Relaxed structures: Fm-3m TaN(100) on Fm-3m Ag(100)

8 cells of TaN(100) on 9 of Ag(100), with [010] along [011]; the film is strained by −1.3% and −1.3% in the plane and +0.9% along its normal. The learned potential PET-MAD placed the film on the substrate, for up to three pairs of terminations. DFT then relaxed up to 6 Å on each side of the interface, with the rest of the substrate held and the rest of the film rigid, and the same atoms of each slab alone.

The interface (54 Ag, 48 N and 48 Ta atoms), relaxed in r2SCAN+rVV10:
150
Lattice="8.6606 0 0 0 8.6606 0 0 0 38.4" pbc="T T F"
Ag 1.441 1.445 7.087
Ag 4.328 1.445 7.087
Ag 7.215 1.445 7.087
Ag 1.441 4.332 7.087
Ag 4.328 4.332 7.087
Ag 7.215 4.332 7.087
Ag 1.441 7.219 7.087
Ag 4.328 7.219 7.087
Ag 7.215 7.219 7.087
Ag 2.885 0 9.094
Ag 5.772 0 9.094
Ag 8.659 0 9.094
Ag 2.885 2.887 9.094
Ag 5.772 2.887 9.094
Ag 8.659 2.887 9.094
Ag 2.885 5.774 9.094
Ag 5.772 5.774 9.094
Ag 8.659 5.774 9.094
Ag 1.444 1.445 11.14
Ag 4.331 1.445 11.14
Ag 7.218 1.445 11.14
Ag 1.444 4.332 11.14
Ag 4.331 4.332 11.14
Ag 7.218 4.332 11.14
Ag 1.444 7.219 11.14
Ag 4.331 7.219 11.14
Ag 7.218 7.219 11.14
Ag 0.003 0.001 13.191
Ag 2.883 0.003 13.208
Ag 2.88 2.896 13.187
Ag 5.776 2.889 13.207
Ag 8.653 2.887 13.199
Ag 0.002 5.769 13.194
Ag 2.885 5.784 13.198
Ag 5.775 5.77 13.193
Ag 5.778 8.657 13.186
Ag 7.218 1.392 15.243
Ag 1.431 1.479 15.243
Ag 4.322 1.456 15.201
Ag 4.296 4.343 15.241
Ag 7.22 4.338 15.232
Ag 1.423 7.218 15.23
Ag 4.373 7.222 15.238
Ag 1.44 4.332 15.264
Ag 7.226 7.202 15.256
Ag 2.908 0.072 17.142
Ag 5.72 2.856 17.144
Ag 8.629 2.869 17.236
Ag 2.882 5.817 17.217
Ag 5.805 5.748 17.293
Ag 8.656 5.752 17.338
Ag 0.02 8.614 17.306
Ag 5.806 8.621 17.331
Ag 2.844 2.94 17.398
N 7.483 2.575 19.535
N 3.13 6.891 19.493
N 0.909 0.386 19.81
N 5.236 0.438 19.83
N 5.268 4.757 19.772
Ta 3.085 0.317 19.995
Ta 7.394 0.524 19.987
N 3.146 2.559 20.021
Ta 5.362 2.59 19.987
Ta 7.396 4.63 19.961
N 0.931 4.753 19.975
Ta 3.133 4.819 20.025
Ta 1.071 6.917 19.959
Ta 5.183 6.93 19.994
Ta 0.924 2.554 20.063
N 7.437 6.914 20.141
Ta 7.403 2.575 21.942
Ta 3.096 6.916 21.949
Ta 0.996 0.465 22.025
Ta 5.299 4.749 22.009
Ta 5.34 0.353 22.051
Ta 3.01 2.606 22.118
Ta 1.023 4.647 22.101
N 3.159 0.428 22.244
N 7.509 0.423 22.23
N 5.223 2.561 22.229
N 7.485 4.758 22.211
N 0.907 6.895 22.184
N 5.226 6.872 22.241
Ta 7.367 6.937 22.176
N 0.853 2.554 22.323
N 3.158 4.765 22.262
N 0.969 0.418 24.243
N 7.426 2.576 24.187
N 5.287 4.737 24.234
N 3.103 6.91 24.184
N 5.296 0.411 24.257
N 3.104 2.576 24.324
N 0.951 4.76 24.287
N 7.437 6.905 24.361
Ta 3.133 0.393 24.58
Ta 7.472 0.446 24.581
Ta 0.909 2.583 24.592
Ta 5.295 2.582 24.578
Ta 7.445 4.711 24.578
Ta 3.133 4.767 24.586
Ta 0.977 6.93 24.58
Ta 5.235 6.899 24.583
Ta 0.915 0.385 26.535
Ta 5.245 0.385 26.535
Ta 3.08 2.55 26.535
Ta 7.411 2.55 26.535
Ta 0.915 4.715 26.535
Ta 5.245 4.715 26.535
Ta 3.08 6.88 26.535
Ta 7.411 6.88 26.535
N 3.074 0.385 26.781
N 7.404 0.385 26.781
N 0.908 2.55 26.781
N 5.239 2.55 26.781
N 3.074 4.715 26.781
N 7.404 4.715 26.781
N 0.908 6.88 26.781
N 5.239 6.88 26.781
N 0.951 0.404 28.773
N 5.282 0.404 28.773
N 3.116 2.569 28.773
N 7.447 2.569 28.773
N 0.951 4.734 28.773
N 5.282 4.734 28.773
N 3.116 6.9 28.773
N 7.447 6.9 28.773
Ta 3.118 0.403 29.037
Ta 7.448 0.403 29.037
Ta 0.952 2.568 29.037
Ta 5.283 2.568 29.037
Ta 3.118 4.733 29.037
Ta 7.448 4.733 29.037
Ta 0.952 6.899 29.037
Ta 5.283 6.899 29.037
Ta 0.927 0.386 30.97
Ta 5.258 0.386 30.97
Ta 3.092 2.551 30.97
Ta 7.423 2.551 30.97
Ta 0.927 4.716 30.97
Ta 5.258 4.716 30.97
Ta 3.092 6.881 30.97
Ta 7.423 6.881 30.97
N 3.093 0.387 31.343
N 7.423 0.387 31.343
N 0.928 2.552 31.343
N 5.258 2.552 31.343
N 3.093 4.717 31.343
N 7.423 4.717 31.343
N 0.928 6.882 31.343
N 5.258 6.882 31.343

The strained slab of Fm-3m TaN(100) alone (48 N and 48 Ta atoms), relaxed in r2SCAN+rVV10:
96
Lattice="8.6606 0 0 0 8.6606 0 0 0 25.6" pbc="T T F"
N 1.04 0.372 6.992
N 5.37 0.372 6.992
N 3.208 2.557 6.991
N 7.538 2.557 6.991
N 1.04 4.703 6.992
N 5.37 4.703 6.992
N 3.208 6.888 6.991
N 7.538 6.888 6.991
Ta 3.205 0.397 7.408
Ta 7.536 0.397 7.408
Ta 1.043 2.533 7.408
Ta 5.373 2.533 7.408
Ta 3.205 4.727 7.408
Ta 7.536 4.727 7.408
Ta 1.043 6.863 7.408
Ta 5.373 6.863 7.408
Ta 1.038 0.446 9.313
Ta 5.368 0.446 9.313
Ta 3.202 2.482 9.312
Ta 7.533 2.482 9.312
Ta 1.038 4.776 9.313
Ta 5.368 4.776 9.313
Ta 3.202 6.812 9.312
Ta 7.533 6.812 9.312
N 3.204 0.32 9.554
N 7.534 0.32 9.554
N 1.038 2.609 9.553
N 5.368 2.609 9.553
N 7.534 4.65 9.554
N 3.204 4.65 9.554
N 1.038 6.939 9.553
N 5.368 6.939 9.553
N 1.046 0.428 11.537
N 5.376 0.428 11.537
N 3.208 2.507 11.539
N 7.539 2.507 11.538
N 1.046 4.759 11.537
N 5.376 4.759 11.537
N 3.208 6.838 11.538
N 7.539 6.838 11.539
Ta 3.213 0.333 11.847
Ta 7.543 0.333 11.847
Ta 1.045 2.604 11.848
Ta 5.375 2.604 11.848
Ta 3.213 4.664 11.847
Ta 7.543 4.664 11.847
Ta 1.045 6.934 11.848
Ta 5.375 6.934 11.848
Ta 1.007 0.371 13.798
Ta 5.337 0.371 13.798
Ta 3.172 2.536 13.798
Ta 7.502 2.536 13.798
Ta 1.007 4.701 13.798
Ta 5.337 4.701 13.798
Ta 3.172 6.866 13.798
Ta 7.502 6.866 13.798
N 3.165 0.37 14.044
N 7.496 0.37 14.044
N 1 2.535 14.044
N 5.33 2.535 14.044
N 3.165 4.701 14.044
N 7.496 4.701 14.044
N 1 6.866 14.044
N 5.33 6.866 14.044
N 1.043 0.39 16.037
N 5.373 0.39 16.037
N 3.208 2.555 16.037
N 7.538 2.555 16.037
N 1.043 4.72 16.037
N 5.373 4.72 16.037
N 3.208 6.885 16.037
N 7.538 6.885 16.037
Ta 3.209 0.389 16.3
Ta 7.54 0.389 16.3
Ta 1.044 2.554 16.3
Ta 5.374 2.554 16.3
Ta 3.209 4.719 16.3
Ta 7.54 4.719 16.3
Ta 1.044 6.884 16.3
Ta 5.374 6.884 16.3
Ta 1.019 0.371 18.233
Ta 5.349 0.371 18.233
Ta 3.184 2.537 18.233
Ta 7.514 2.537 18.233
Ta 1.019 4.702 18.233
Ta 5.349 4.702 18.233
Ta 3.184 6.867 18.233
Ta 7.514 6.867 18.233
N 3.185 0.373 18.606
N 7.515 0.373 18.606
N 1.02 2.538 18.606
N 5.35 2.538 18.606
N 3.185 4.703 18.606
N 7.515 4.703 18.606
N 1.02 6.868 18.606
N 5.35 6.868 18.606
